Relaxed structures from a DFT study of Ta on C's site in SiC (P63mc)

They can include metastable forms and reference structures, such as a clean host or a free molecule. Learned potentials proposed many of the starting structures, and made any amorphous part.

A periodic cell (C47Si48Ta, charge +1), relaxed in r2SCAN:
96
Lattice="0 0 10.0772 9.2335 5.3309 0 0 10.6619 0" pbc="T T T"
Si 4.615 2.665 0.005
Si 3.076 5.321 0.005
Si 4.611 7.984 0.005
Si 6.146 10.664 0.006
Si 9.221 10.663 0.005
Ta 0.76 11.098 1.572
C 1.539 2.679 1.896
C 4.62 2.668 1.888
C 3.099 5.288 1.887
C 6.178 5.347 1.875
C 1.583 7.862 1.875
C 4.61 7.991 1.891
C 7.6 8.103 1.874
C 3.09 10.656 1.896
C 6.128 10.701 1.887
C 9.227 10.658 1.891
C 7.719 13.337 1.875
Si 4.647 4.435 2.515
Si 1.544 4.452 2.528
Si 3.12 7.03 2.518
Si 6.141 7.11 2.519
Si 4.627 9.773 2.528
Si 7.649 9.848 2.519
Si 9.228 12.425 2.519
Si 6.163 12.469 2.515
Si 7.823 15.177 2.456
Si 3.103 1.792 2.565
Si 9.088 7.512 2.758
Si 1.815 9.446 2.759
C 3.074 1.774 4.443
C 1.547 4.449 4.421
C 4.626 4.437 4.404
C 7.714 4.453 4.394
C 0.009 7.11 4.414
C 3.094 7.091 4.413
C 6.162 7.114 4.414
C 4.627 9.777 4.421
C 7.688 9.795 4.413
C 6.155 12.449 4.404
C 9.225 7.171 4.549
C 1.59 9.734 4.55
Si -0.001 -0.001 5.027
Si 4.628 2.672 5.045
Si 0.002 5.337 5.042
Si 3.095 5.32 5.043
Si 6.166 5.324 5.011
Si 4.623 7.994 5.042
Si 6.155 10.681 5.043
Si 7.694 13.339 5.011
Si 1.558 2.696 5.091
Si 1.559 7.939 5.088
Si 7.656 8.041 5.087
Si 3.114 10.663 5.092
C 4.616 2.664 6.93
C 3.077 5.318 6.929
C 6.136 5.322 6.894
C 9.221 5.323 6.927
C 1.553 7.958 6.94
C 4.612 7.993 6.928
C 7.669 8.027 6.94
C 6.145 10.666 6.929
C 9.229 10.658 6.928
C 7.678 13.313 6.894
C 1.542 2.671 6.961
C 3.085 10.661 6.961
Si 1.54 0.888 7.545
Si 6.156 3.553 7.546
Si 7.641 6.243 7.483
Si 9.227 14.156 7.483
Si 3.088 3.552 7.57
Si 1.54 6.191 7.572
Si 4.609 6.214 7.553
Si 3.078 8.872 7.563
Si 6.132 8.899 7.571
Si 9.223 8.89 7.562
Si 7.687 11.545 7.553
Si 4.621 11.559 7.57
C 1.539 0.888 9.435
C 6.154 3.552 9.447
C 4.599 6.214 9.448
C 7.595 6.263 9.354
C 7.681 11.536 9.448
C 9.221 14.107 9.354
C 3.082 3.549 9.46
C 1.536 6.196 9.46
C 3.072 8.87 9.455
C 6.134 8.894 9.459
C 9.218 8.886 9.454
C 4.615 11.556 9.46
Si 9.081 5.242 9.618
Si 1.528 2.697 10.05
Si 6.128 5.329 10.073
Si 1.542 7.972 10.065
Si 7.675 8.011 10.065
Si 3.1 10.636 10.05
Si 7.679 13.303 10.073

A periodic cell (C47Si48Ta, charge -1), relaxed in r2SCAN:
96
Lattice="0 0 10.0772 9.2335 5.3309 0 0 10.6619 0" pbc="T T T"
Si 4.61 2.678 0.007
Si 3.071 5.349 0.01
Si 6.144 5.359 0.006
Si 6.142 10.691 0.007
Si 9.221 10.68 0.006
Si 7.688 13.37 0.014
C 1.558 7.845 1.848
C 4.681 7.983 1.842
Ta 0.385 9.784 1.815
C 3.063 10.724 1.811
C 1.54 2.692 1.871
C 3.05 5.322 1.889
C 6.036 5.353 1.892
C 7.708 7.966 1.875
C 9.208 10.649 1.889
C 6.166 10.668 1.887
C 4.625 13.325 1.895
C 7.718 13.358 1.902
Si 0.024 1.642 2.458
Si 3.054 1.786 2.492
Si 1.515 4.446 2.505
Si 4.553 4.439 2.517
Si 3.144 7.1 2.539
Si 6.164 7.109 2.499
Si 4.612 9.747 2.518
Si 7.69 9.744 2.506
Si 6.165 12.444 2.529
Si 9.229 12.407 2.547
Si 7.478 4.494 2.644
Si 2.387 9.305 2.886
C 3.056 1.786 4.398
C 4.577 4.443 4.412
C 1.512 4.458 4.4
C 3.07 7.09 4.444
C 6.139 7.111 4.405
C 9.212 7.117 4.402
C 4.628 9.798 4.428
C 7.679 9.778 4.402
C 6.14 12.444 4.424
C 9.202 12.441 4.439
C 7.586 4.439 4.513
C 1.497 9.753 4.457
Si 1.507 2.681 5.003
Si 4.598 2.673 5.034
Si 3.051 5.321 5.05
Si 9.175 5.342 5.002
Si 4.611 8.009 5.039
Si 7.686 8.005 5.012
Si 6.159 10.675 5.048
Si 9.21 10.659 5.039
Si 6.086 5.346 5.075
Si 1.51 7.966 5.091
Si 3.083 10.691 5.059
Si 7.66 13.335 5.077
C 1.529 2.709 6.88
C 4.608 2.683 6.923
C 3.06 5.342 6.933
C 6.109 5.354 6.94
C 9.215 5.357 6.909
C 4.611 8.016 6.924
C 7.681 8.029 6.895
C 3.079 10.679 6.918
C 6.156 10.689 6.934
C 9.216 10.678 6.927
C 1.528 8.004 6.96
C 7.691 13.349 6.964
Si 1.54 0.941 7.485
Si 7.653 6.261 7.509
Si 9.222 8.902 7.545
Si 3.068 3.57 7.555
Si 6.143 3.578 7.571
Si 1.524 6.218 7.568
Si 4.59 6.243 7.572
Si 0 8.923 7.584
Si 3.077 8.902 7.555
Si 6.152 8.911 7.552
Si 4.617 11.575 7.563
Si 7.691 11.572 7.582
C 1.571 0.986 9.324
C 3.087 3.585 9.447
C 1.531 6.216 9.443
C 7.625 6.295 9.37
C 3.086 8.903 9.436
C 6.154 8.928 9.439
C 9.226 8.909 9.441
C 4.608 11.572 9.444
C 6.149 3.584 9.464
C 4.599 6.242 9.453
C 0.008 8.923 9.493
C 7.692 11.583 9.469
Si 9.217 5.526 9.896
Si 3.029 10.691 10.044
Si 1.547 2.704 10.064
Si 1.568 7.99 10.057
Si 4.632 8.017 10.064
Si 7.677 8.029 10.069

A periodic cell (C47Si48Ta, charge -1, atomic moments summing to 0.9 μB), relaxed in r2SCAN:
96
Lattice="0 0 10.0772 9.2335 5.3309 0 0 10.6619 0" pbc="T T T"
Si 4.602 2.657 0.007
Si 3.066 5.319 0.014
Si 1.516 8 0.015
Si 4.605 7.98 0.011
Si 7.686 7.975 0.015
Si 6.14 10.658 0.014
Si 9.215 10.66 0.012
Ta 0.884 11.164 1.549
C 1.542 2.718 1.913
C 4.621 2.668 1.887
C 3.115 5.29 1.892
C 6.201 5.353 1.868
C 1.595 7.833 1.9
C 4.61 7.988 1.896
C 7.581 8.126 1.899
C 3.129 10.639 1.912
C 6.139 10.713 1.892
C 9.225 10.661 1.896
C 7.735 13.356 1.868
Si 7.94 4.583 2.395
Si 4.665 4.436 2.505
Si 1.548 4.45 2.528
Si 3.121 7.032 2.525
Si 0 7.094 2.514
Si 6.143 7.115 2.514
Si 4.629 9.777 2.529
Si 7.652 9.848 2.526
Si 6.174 12.483 2.505
Si 3.091 1.785 2.578
Si 9.069 7.446 2.738
Si 1.748 9.463 2.736
C 4.631 4.434 4.399
C 1.552 4.463 4.425
C 7.731 4.464 4.365
C 0.011 7.111 4.414
C 3.103 7.087 4.422
C 6.164 7.115 4.415
C 4.641 9.774 4.425
C 7.69 9.805 4.422
C 6.156 12.454 4.399
C 3.071 1.773 4.452
C 9.212 7.197 4.557
C 1.606 9.709 4.556
Si 0.02 0.011 4.994
Si 4.624 2.669 5.042
Si 0.005 5.342 5.044
Si 3.1 5.32 5.044
Si 6.182 5.32 4.992
Si 4.628 7.994 5.044
Si 6.158 10.685 5.044
Si 7.699 13.355 4.992
Si 1.544 2.701 5.085
Si 1.568 7.941 5.091
Si 7.661 8.049 5.092
Si 3.111 10.648 5.085
C 4.609 2.661 6.929
C 3.075 5.315 6.933
C 6.132 5.316 6.877
C 9.219 5.322 6.896
C 1.548 7.949 6.944
C 4.609 7.992 6.932
C 7.658 8.027 6.944
C 6.141 10.667 6.933
C 9.226 10.656 6.932
C 7.67 13.313 6.877
C 1.536 2.671 6.955
C 3.081 10.655 6.955
Si 1.527 0.881 7.548
Si 6.152 3.551 7.54
Si 7.644 6.231 7.476
Si 9.219 14.165 7.476
Si 3.078 3.545 7.576
Si 1.535 6.192 7.585
Si 4.61 6.209 7.552
Si 3.069 8.869 7.567
Si 6.13 8.894 7.585
Si 9.216 8.884 7.568
Si 7.683 11.548 7.552
Si 4.61 11.554 7.576
C 7.576 6.245 9.322
C 9.196 14.1 9.322
C 1.533 0.884 9.398
C 6.142 3.546 9.442
C 4.59 6.209 9.446
C 7.673 11.531 9.446
C 3.068 3.543 9.463
C 1.528 6.201 9.47
C 3.066 8.858 9.456
C 6.134 8.885 9.47
C 9.204 8.888 9.456
C 4.604 11.547 9.463
Si 9.052 5.226 9.717
Si 1.5 2.683 10.064
Si 6.126 5.33 10.067
Si 3.075 10.619 10.063
Si 7.679 13.302 10.067

A periodic cell (C47Si48Ta, atomic moments summing to 0.5 μB), relaxed in r2SCAN:
96
Lattice="0 0 10.0772 9.2335 5.3309 0 0 10.6619 0" pbc="T T T"
Si 4.614 2.668 0.008
Si 3.071 5.323 0.01
Si 4.612 7.986 0.008
Si 7.678 8 0.001
Si 6.149 10.667 0.012
Si 9.219 10.663 0.01
Ta 0.826 11.065 1.501
C 1.548 2.676 1.896
C 0 5.329 1.894
C 3.102 5.293 1.889
C 6.189 5.351 1.869
C 1.588 7.882 1.888
C 4.614 7.991 1.892
C 7.609 8.103 1.889
C 3.117 10.647 1.908
C 6.144 10.704 1.892
C 4.624 13.33 1.888
C 7.731 13.345 1.873
Si 7.881 15.211 2.423
Si 1.546 4.438 2.524
Si 4.656 4.438 2.508
Si 3.119 7.042 2.52
Si 0.004 7.099 2.519
Si 6.147 7.114 2.514
Si 4.636 9.777 2.529
Si 7.662 9.84 2.522
Si 6.173 12.476 2.511
Si 3.097 12.445 2.568
Si 9.096 7.402 2.724
Si 1.794 9.477 2.805
C 4.629 4.436 4.398
C 1.551 4.454 4.418
C 7.726 4.46 4.379
C 0.016 7.113 4.418
C 3.102 7.089 4.417
C 6.165 7.116 4.411
C 4.642 9.777 4.425
C 7.694 9.803 4.415
C 3.075 12.434 4.446
C 6.161 12.454 4.403
C 9.218 7.185 4.544
C 1.613 9.714 4.597
Si 4.629 2.672 5.041
Si 0.007 5.339 5.041
Si 3.098 5.319 5.039
Si 6.175 5.323 4.996
Si 4.631 7.996 5.042
Si 0.015 10.669 5.006
Si 6.164 10.685 5.043
Si 7.702 13.351 5.003
Si 1.55 2.695 5.081
Si 1.571 7.935 5.104
Si 7.665 8.048 5.079
Si 3.125 10.658 5.099
C 4.616 2.667 6.928
C 3.076 5.319 6.929
C 6.13 5.321 6.877
C 9.217 5.328 6.912
C 4.613 7.996 6.93
C 7.665 8.036 6.931
C 6.148 10.672 6.931
C 9.231 10.66 6.93
C 7.68 13.319 6.89
C 1.541 2.674 6.952
C 1.554 7.953 6.954
C 3.091 10.663 6.965
Si 1.537 0.89 7.538
Si 6.157 3.557 7.542
Si 4.609 6.214 7.55
Si 7.632 6.249 7.461
Si 9.229 14.168 7.484
Si 3.085 3.551 7.57
Si 1.539 6.192 7.581
Si 3.079 8.874 7.566
Si 6.135 8.902 7.576
Si 9.222 8.889 7.562
Si 4.622 11.562 7.574
Si 7.689 11.551 7.553
C 7.554 6.278 9.309
C 1.537 0.89 9.402
C 6.153 3.556 9.444
C 4.59 6.216 9.445
C 7.683 11.542 9.448
C 9.217 14.125 9.35
C 3.078 3.55 9.459
C 1.532 6.202 9.468
C 3.074 8.87 9.457
C 6.136 8.898 9.464
C 9.214 8.888 9.455
C 4.617 11.56 9.462
Si 9.028 5.271 9.625
Si 1.519 2.689 10.056
Si 6.122 5.337 10.068
Si 1.536 7.986 10.075
Si 3.103 10.637 10.05
Si 7.684 13.311 10.074

A periodic cell (C47Si48Ta, charge +2, atomic moments summing to 0.6 μB), relaxed in r2SCAN:
96
Lattice="0 0 10.0772 9.2335 5.3309 0 0 10.6619 0" pbc="T T T"
Si 4.617 2.666 0.003
Si 3.075 5.324 0.005
Si 4.612 7.979 0.004
Si 6.148 10.662 0.006
Si 9.217 10.666 0.004
Ta 0.899 11.177 1.504
C 1.533 2.668 1.9
C 4.629 2.673 1.886
C 3.099 5.287 1.887
C 6.191 5.351 1.872
C 1.578 7.861 1.878
C 4.604 7.989 1.89
C 7.597 8.099 1.878
C 3.079 10.656 1.899
C 6.128 10.703 1.888
C 9.222 10.653 1.89
C 7.729 13.347 1.872
Si 7.832 15.182 2.444
Si 4.655 4.439 2.519
Si 1.538 4.457 2.536
Si 3.118 7.03 2.525
Si 6.133 7.113 2.522
Si 4.63 9.765 2.537
Si 7.647 9.847 2.525
Si 9.227 12.416 2.522
Si 6.171 12.474 2.519
Si 3.13 1.807 2.58
Si 9.051 7.466 2.765
Si 1.756 9.437 2.765
C 3.077 1.776 4.447
C 1.546 4.447 4.423
C 4.629 4.438 4.405
C 7.725 4.46 4.379
C 0.009 7.107 4.414
C 3.091 7.091 4.415
C 6.159 7.116 4.414
C 4.624 9.777 4.423
C 7.687 9.793 4.416
C 6.158 12.452 4.405
C 9.221 7.165 4.551
C 1.583 9.733 4.551
Si 4.634 2.675 5.05
Si 0 5.335 5.045
Si 3.096 5.32 5.044
Si 6.169 5.329 5.008
Si 9.232 5.33 5.04
Si 4.62 7.993 5.044
Si 6.156 10.682 5.044
Si 7.699 13.339 5.008
Si 1.558 2.696 5.09
Si 1.557 7.933 5.092
Si 7.649 8.043 5.091
Si 3.114 10.663 5.09
C 4.617 2.665 6.932
C 3.077 5.318 6.928
C 6.139 5.322 6.893
C 9.219 5.322 6.941
C 1.551 7.958 6.943
C 4.611 7.993 6.929
C 7.668 8.025 6.943
C 6.144 10.666 6.928
C 9.228 10.658 6.929
C 7.679 13.316 6.893
C 1.54 2.669 6.962
C 3.082 10.66 6.962
Si 1.54 0.888 7.535
Si 6.157 3.554 7.545
Si 4.608 6.213 7.55
Si 7.637 6.245 7.485
Si 7.685 11.544 7.55
Si 9.227 14.152 7.485
Si 3.09 3.554 7.564
Si 1.54 6.188 7.571
Si 3.079 8.869 7.559
Si 6.13 8.9 7.571
Si 9.22 8.892 7.559
Si 4.623 11.559 7.564
C 1.53 0.883 9.441
C 6.153 3.552 9.446
C 4.596 6.212 9.447
C 7.59 6.262 9.365
C 7.679 11.535 9.447
C 9.218 14.103 9.364
C 3.084 3.55 9.457
C 1.534 6.194 9.46
C 3.072 8.865 9.453
C 6.132 8.893 9.461
C 9.214 8.889 9.453
C 4.617 11.557 9.457
Si 9.04 5.219 9.62
Si 1.528 2.725 10.033
Si 3.125 10.622 10.033
Si 6.118 5.327 10.072
Si 1.544 7.965 10.065
Si 7.67 8.016 10.066
Si 7.672 13.295 10.072

A periodic cell (C47Si48Ta, charge +3), relaxed in r2SCAN:
96
Lattice="0 0 10.0772 9.2335 5.3309 0 0 10.6619 0" pbc="T T T"
Si 3.068 5.334 0.005
Si 4.607 7.973 0.003
Si 6.153 10.653 0.006
Si 9.209 10.666 0.003
Ta 1.118 11.303 1.419
C 1.531 2.668 1.897
C 4.642 2.68 1.881
C 3.089 5.288 1.889
C 6.189 5.354 1.868
C 1.559 7.864 1.887
C 4.586 7.983 1.891
C 7.59 8.082 1.888
C 9.208 10.641 1.89
C 3.079 10.653 1.896
C 6.124 10.695 1.89
C 7.729 13.346 1.869
Si 4.65 4.443 2.526
Si 1.524 4.469 2.55
Si 7.789 4.497 2.463
Si 3.099 7.035 2.535
Si 6.113 7.116 2.528
Si 7.642 9.83 2.535
Si 9.218 12.398 2.528
Si 6.171 12.467 2.526
Si 3.176 1.835 2.607
Si 4.634 9.747 2.55
Si 8.987 7.342 2.761
Si 1.614 9.443 2.762
C 1.535 4.441 4.427
C 4.621 4.436 4.407
C 7.721 4.458 4.378
C 3.078 7.088 4.421
C 6.146 7.113 4.417
C 4.612 9.772 4.427
C 7.677 9.785 4.421
C 6.151 12.447 4.407
C 9.232 12.429 4.416
C 3.075 1.776 4.453
C 9.203 7.153 4.547
C 1.562 9.724 4.546
Si 3.086 5.319 5.047
Si 6.156 5.331 5.014
Si 6.149 10.676 5.047
Si 7.694 13.328 5.014
Si 1.543 2.689 5.084
Si 4.633 2.675 5.057
Si 9.222 5.325 5.059
Si 1.544 7.926 5.099
Si 4.607 7.987 5.05
Si 7.637 8.037 5.098
Si 3.1 10.654 5.084
Si 9.22 10.659 5.05
C 4.611 2.663 6.932
C 3.067 5.317 6.927
C 6.134 5.318 6.896
C 9.207 5.316 6.942
C 4.603 7.989 6.931
C 7.659 8.015 6.95
C 6.138 10.66 6.927
C 9.22 10.654 6.931
C 7.672 13.315 6.896
C 1.53 2.663 6.961
C 1.537 7.957 6.95
C 3.071 10.656 6.961
Si 1.52 0.878 7.52
Si 6.15 3.551 7.543
Si 4.6 6.209 7.547
Si 7.636 6.233 7.497
Si 7.677 11.541 7.547
Si 9.215 14.158 7.497
Si 3.085 3.554 7.55
Si 1.529 6.187 7.571
Si 3.069 8.859 7.553
Si 6.123 8.892 7.571
Si 9.207 8.89 7.553
Si 4.62 11.556 7.55
C 1.536 0.886 9.443
C 6.147 3.549 9.446
C 3.092 3.563 9.446
C 4.587 6.212 9.446
C 7.581 6.248 9.373
C 3.067 8.855 9.449
C 9.203 8.89 9.449
C 7.673 11.528 9.446
C 4.632 11.558 9.446
C 9.2 14.104 9.374
C 1.525 6.194 9.463
C 6.127 8.886 9.464
Si 8.96 5.174 9.775
Si 1.535 2.776 9.992
Si 3.173 10.603 9.992
Si 4.617 2.666 10.073
Si 6.098 5.325 10.064
Si 1.529 7.962 10.068
Si 7.66 8.007 10.069
Si 7.659 13.281 10.065

A periodic cell (C47Si48Ta, charge +1), relaxed in r2SCAN:
96
Lattice="0 0 10.0772 9.2335 5.3309 0 0 10.6619 0" pbc="T T T"
Si 0.019 5.339 0.005
Si 1.558 7.994 0.021
Si 3.096 10.671 0.005
Si 6.165 10.676 0.021
C 1.728 2.772 1.745
C 0.024 5.337 1.893
C 3.122 5.356 1.882
C 6.2 5.354 1.916
C 1.558 7.999 1.907
C 4.585 8.037 1.868
C 7.71 8.043 1.89
C 0.049 10.649 1.89
C 3.097 10.677 1.892
C 6.169 10.674 1.907
C 4.662 13.35 1.882
C 7.716 13.276 1.868
Si 0.231 1.909 2.079
Si 1.579 4.485 2.502
Si 4.637 4.452 2.538
Si 0.031 7.1 2.533
Si 3.083 7.115 2.532
Si 6.068 7.176 2.476
Si 4.627 9.801 2.533
Si 3.137 12.449 2.502
Si 6.165 12.437 2.532
Si 7.711 14.991 2.477
Si 1.581 9.768 2.555
Si 7.713 9.81 2.555
Ta 8.151 6.482 3.73
C 3.046 1.768 4.386
C 1.517 4.416 4.386
C 4.614 4.439 4.421
C 0.015 7.11 4.424
C 3.092 7.084 4.421
C 6.106 7.126 4.408
C 4.627 9.783 4.424
C 6.144 12.46 4.421
C 7.687 15.049 4.407
C 1.597 9.709 4.453
C 7.67 9.852 4.453
Si 1.395 2.58 4.92
Si 4.593 2.668 5.034
Si 0.011 5.342 5.046
Si 3.07 5.307 5.034
Si 3.095 10.662 5.046
Si 6.136 5.317 5.093
Si 1.567 7.955 5.062
Si 4.607 8.01 5.059
Si 6.137 10.702 5.063
Si 7.703 13.308 5.059
Si 7.619 8.163 5.25
Si 0.107 10.51 5.248
C 1.495 2.638 6.874
C 0.013 5.335 6.932
C 3.083 5.331 6.912
C 6.172 5.338 6.947
C 1.549 7.98 6.945
C 4.614 8.005 6.945
C 3.09 10.668 6.932
C 6.149 10.675 6.946
C 4.621 13.328 6.912
C 7.703 13.317 6.945
C 7.662 8.045 7.062
C 0.028 10.605 7.061
Si 3.079 3.552 7.495
Si 0.012 3.571 7.572
Si 1.554 6.212 7.567
Si 4.621 6.224 7.561
Si 7.71 6.225 7.564
Si 0.017 8.834 7.615
Si 3.074 8.891 7.567
Si 6.122 8.92 7.615
Si 1.562 11.548 7.572
Si 7.701 11.54 7.567
Si 4.62 11.562 7.568
Si 6.164 14.213 7.561
C 3.132 3.583 9.381
C 1.569 0.905 9.455
C 0.032 3.569 9.456
C 1.561 6.223 9.463
C 4.641 6.236 9.459
C 7.717 6.23 9.467
C 0.016 8.864 9.491
C 3.077 8.899 9.456
C 6.147 8.905 9.491
C 7.709 11.539 9.456
C 4.633 11.564 9.463
C 6.184 14.225 9.459
Si 1.621 2.71 9.973
Si 4.642 2.68 10.064
Si 3.105 5.342 10.064
Si 6.183 5.344 10.073
Si 4.608 8.016 10.069
Si 7.706 8.016 10.056
Si 0.025 10.658 10.056
Si 7.709 13.306 10.069

A periodic cell (C47Si48Ta, charge +1, atomic moments summing to 1.1 μB), relaxed in r2SCAN:
96
Lattice="0 0 10.0772 9.2335 5.3309 0 0 10.6619 0" pbc="T T T"
Si 0.014 5.339 0.004
Si 1.56 7.989 0.02
Si 4.614 8.009 0.005
Si 3.094 10.667 0.004
Si 6.162 10.68 0.02
Si 7.707 13.315 0.005
C 1.745 2.782 1.732
C 0.018 5.34 1.89
C 6.152 5.326 1.87
C 3.11 5.357 1.875
C 1.564 7.997 1.903
C 4.619 8.022 1.889
C 7.728 8.02 1.897
C 0.039 10.676 1.897
C 3.097 10.669 1.89
C 6.171 10.68 1.903
C 4.657 13.338 1.875
C 7.72 13.313 1.889
Si 0.257 1.923 2.094
Si 4.621 4.442 2.512
Si 1.575 4.488 2.502
Si 0.028 7.111 2.53
Si 3.097 7.113 2.53
Si 6.12 7.114 2.475
Si 1.58 9.763 2.544
Si 4.635 9.793 2.53
Si 7.709 9.811 2.544
Si 3.137 12.444 2.502
Si 6.171 12.45 2.53
Si 7.684 15.068 2.475
Ta 8.273 6.553 3.886
C 3.035 1.764 4.385
C 1.509 4.409 4.385
C 4.607 4.435 4.404
C 0.018 7.117 4.421
C 3.107 7.07 4.419
C 6.144 7.112 4.428
C 1.64 9.667 4.435
C 4.635 9.782 4.421
C 7.655 9.911 4.435
C 6.139 12.48 4.419
C 7.695 15.089 4.428
Si 1.349 2.554 4.923
Si 4.58 2.667 5.027
Si 3.064 5.296 5.027
Si 0.015 5.351 5.042
Si 3.104 10.661 5.041
Si 6.113 5.304 5.087
Si 1.584 7.931 5.059
Si 4.617 8.006 5.058
Si 6.124 10.731 5.06
Si 7.705 13.319 5.058
Si 7.559 8.278 5.258
Si 0.177 10.4 5.257
C 1.494 2.637 6.88
C 4.615 2.663 6.905
C 0.007 5.333 6.93
C 3.077 5.327 6.906
C 6.16 5.331 6.944
C 1.548 7.977 6.945
C 4.614 8.001 6.942
C 3.085 10.662 6.93
C 6.145 10.676 6.945
C 7.7 13.319 6.942
C 7.655 8.046 7.062
C 0.025 10.599 7.061
Si 3.073 3.548 7.492
Si 0.011 3.567 7.572
Si 1.55 6.207 7.566
Si 4.611 6.222 7.558
Si 7.703 6.221 7.564
Si 0.012 8.829 7.622
Si 3.076 8.886 7.568
Si 6.115 8.919 7.622
Si 1.558 11.55 7.572
Si 7.697 11.544 7.568
Si 4.613 11.562 7.566
Si 6.157 14.205 7.558
C 3.133 3.583 9.375
C 4.631 6.237 9.449
C 6.18 14.215 9.449
C 0.027 3.566 9.457
C 1.555 6.219 9.459
C 7.706 6.223 9.464
C 0.018 8.862 9.497
C 3.083 8.893 9.46
C 6.147 8.908 9.497
C 7.706 11.547 9.46
C 1.565 11.564 9.457
C 4.627 11.561 9.458
Si 1.623 2.711 9.967
Si 3.099 5.34 10.06
Si 6.16 5.331 10.059
Si 7.702 8.009 10.057
Si 0.017 10.658 10.057
Si 4.638 13.338 10.06

A periodic cell (C47Si48Ta, charge -1), relaxed in r2SCAN:
96
Lattice="0 0 10.0772 9.2335 5.3309 0 0 10.6619 0" pbc="T T T"
Si 0.012 5.333 0.009
Si 1.557 7.984 0.026
Si 4.613 8.011 0.015
Si 3.088 10.668 0.009
Si 6.156 10.681 0.026
Si 7.707 13.314 0.014
C 1.742 2.78 1.715
C 0.015 5.336 1.894
C 6.151 5.325 1.869
C 3.106 5.353 1.876
C 1.568 7.987 1.907
C 4.624 8.019 1.894
C 7.705 8.039 1.866
C 0.043 10.647 1.866
C 3.091 10.668 1.893
C 6.164 10.688 1.907
C 4.652 13.337 1.877
C 7.72 13.319 1.894
Si 0.228 1.907 2.05
Si 4.625 4.444 2.514
Si 1.57 4.47 2.508
Si 0.025 7.107 2.533
Si 3.102 7.109 2.534
Si 6.146 7.109 2.497
Si 1.566 9.763 2.549
Si 4.63 9.793 2.534
Si 7.701 9.799 2.549
Si 3.119 12.449 2.508
Si 6.17 12.456 2.534
Si 7.694 15.092 2.497
Ta 8.395 6.624 3.915
C 3.036 1.77 4.39
C 1.515 4.407 4.39
C 4.62 4.441 4.403
C 0.018 7.109 4.423
C 3.112 7.069 4.421
C 6.139 7.117 4.417
C 1.634 9.657 4.441
C 4.63 9.786 4.424
C 7.644 9.91 4.441
C 6.14 12.483 4.421
C 7.699 15.082 4.418
Si 1.291 2.521 4.911
Si 4.58 2.672 5.02
Si 0.012 5.34 5.034
Si 3.068 5.293 5.02
Si 4.634 8 5.049
Si 3.093 10.664 5.034
Si 7.709 13.335 5.049
Si 6.156 5.328 5.067
Si 1.584 7.93 5.056
Si 6.123 10.731 5.056
Si 7.564 8.246 5.268
Si 0.153 10.419 5.268
C 1.497 2.639 6.893
C 4.616 2.667 6.904
C 0.006 5.332 6.928
C 3.081 5.326 6.904
C 6.167 5.335 6.936
C 1.551 7.967 6.945
C 4.611 8.003 6.941
C 3.083 10.663 6.928
C 6.138 10.683 6.946
C 7.7 13.315 6.941
C 7.64 8.068 7.087
C 0.036 10.576 7.087
Si 3.07 3.547 7.49
Si 7.718 6.23 7.537
Si 0.008 3.564 7.572
Si 1.552 6.201 7.562
Si 4.619 6.222 7.552
Si 0.017 8.819 7.626
Si 3.073 8.885 7.566
Si 6.108 8.928 7.626
Si 1.553 11.548 7.572
Si 7.695 11.542 7.566
Si 4.609 11.566 7.563
Si 6.161 14.212 7.552
C 3.139 3.587 9.37
C 4.634 6.24 9.448
C 6.184 14.217 9.447
C 0.026 3.569 9.454
C 1.557 6.214 9.459
C 7.707 6.224 9.454
C 0.018 8.844 9.496
C 3.078 8.892 9.461
C 6.13 8.917 9.496
C 7.703 11.543 9.461
C 1.567 11.562 9.454
C 4.623 11.565 9.459
Si 1.622 2.711 9.967
Si 4.637 2.681 10.063
Si 3.104 5.338 10.063
Si 6.167 5.335 10.065
Si 7.692 8.012 10.058
Si 0.014 10.649 10.058

A periodic cell (C47Si48Ta, charge -1, atomic moments summing to 0.9 μB), relaxed in r2SCAN:
96
Lattice="0 0 10.0772 9.2335 5.3309 0 0 10.6619 0" pbc="T T T"
Si 0.018 0.025 0.004
Si 0.01 5.337 0.008
Si 1.554 7.992 0.026
Si 4.616 8.006 0.014
Si 7.727 7.996 0.004
Si 3.09 10.664 0.008
Si 6.16 10.674 0.026
Si 7.705 13.318 0.014
C 1.743 2.78 1.753
Si 0.187 1.883 1.87
C 0.009 5.334 1.895
C 6.139 5.319 1.864
C 3.101 5.352 1.877
C 1.563 7.986 1.908
C 4.612 8.01 1.893
C 7.663 8.05 1.895
C 0.033 10.604 1.895
C 3.087 10.664 1.895
C 6.16 10.685 1.907
C 4.649 13.333 1.878
C 7.706 13.313 1.893
Si 4.618 4.441 2.509
Si 1.568 4.468 2.509
Si 0.018 7.111 2.529
Si 3.097 7.107 2.529
Si 6.137 7.108 2.498
Si 4.631 9.784 2.529
Si 3.117 12.448 2.509
Si 6.166 12.453 2.529
Si 7.688 15.086 2.499
Si 1.563 9.754 2.553
Si 7.691 9.801 2.553
Ta 8.419 6.638 3.845
C 3.054 1.768 4.392
C 1.522 4.423 4.392
C 4.622 4.443 4.404
C 0.021 7.117 4.422
C 3.116 7.075 4.422
C 6.156 7.118 4.415
C 1.636 9.668 4.448
C 4.638 9.784 4.422
C 7.654 9.907 4.448
C 6.148 12.485 4.422
C 7.706 15.097 4.415
Si 1.329 2.543 4.9
Si 4.588 2.673 5.024
Si 0.017 5.347 5.037
Si 3.072 5.3 5.024
Si 4.641 8.006 5.049
Si 3.103 10.665 5.037
Si 7.716 13.339 5.049
Si 6.156 5.329 5.062
Si 1.587 7.937 5.06
Si 6.13 10.73 5.06
Si 7.569 8.244 5.275
Si 0.153 10.427 5.272
C 1.499 2.64 6.881
C 4.617 2.667 6.907
C 0.008 5.336 6.927
C 3.082 5.327 6.907
C 6.167 5.335 6.931
C 1.551 7.974 6.948
C 4.616 8.003 6.94
C 3.088 10.662 6.927
C 6.144 10.68 6.949
C 7.702 13.319 6.94
C 7.647 8.053 7.086
C 0.027 10.59 7.085
Si 3.068 3.546 7.497
Si 0.013 3.566 7.572
Si 1.551 6.205 7.567
Si 4.618 6.222 7.554
Si 7.708 6.224 7.566
Si 0.014 8.828 7.633
Si 3.077 8.886 7.569
Si 6.115 8.921 7.633
Si 7.697 11.545 7.569
Si 1.558 11.551 7.572
Si 4.612 11.564 7.568
Si 6.161 14.211 7.554
C 0.029 3.583 9.446
C 3.126 3.579 9.378
C 4.627 6.234 9.446
C 1.581 11.557 9.446
C 6.176 14.213 9.446
C 1.554 6.219 9.461
C 7.69 6.214 9.456
C 0.014 8.86 9.501
C 3.081 8.89 9.462
C 6.143 8.906 9.501
C 7.703 11.547 9.462
C 4.626 11.559 9.461
Si 1.601 2.699 9.993
Si 4.631 2.676 10.064
Si 3.096 5.335 10.064
Si 6.156 5.329 10.064
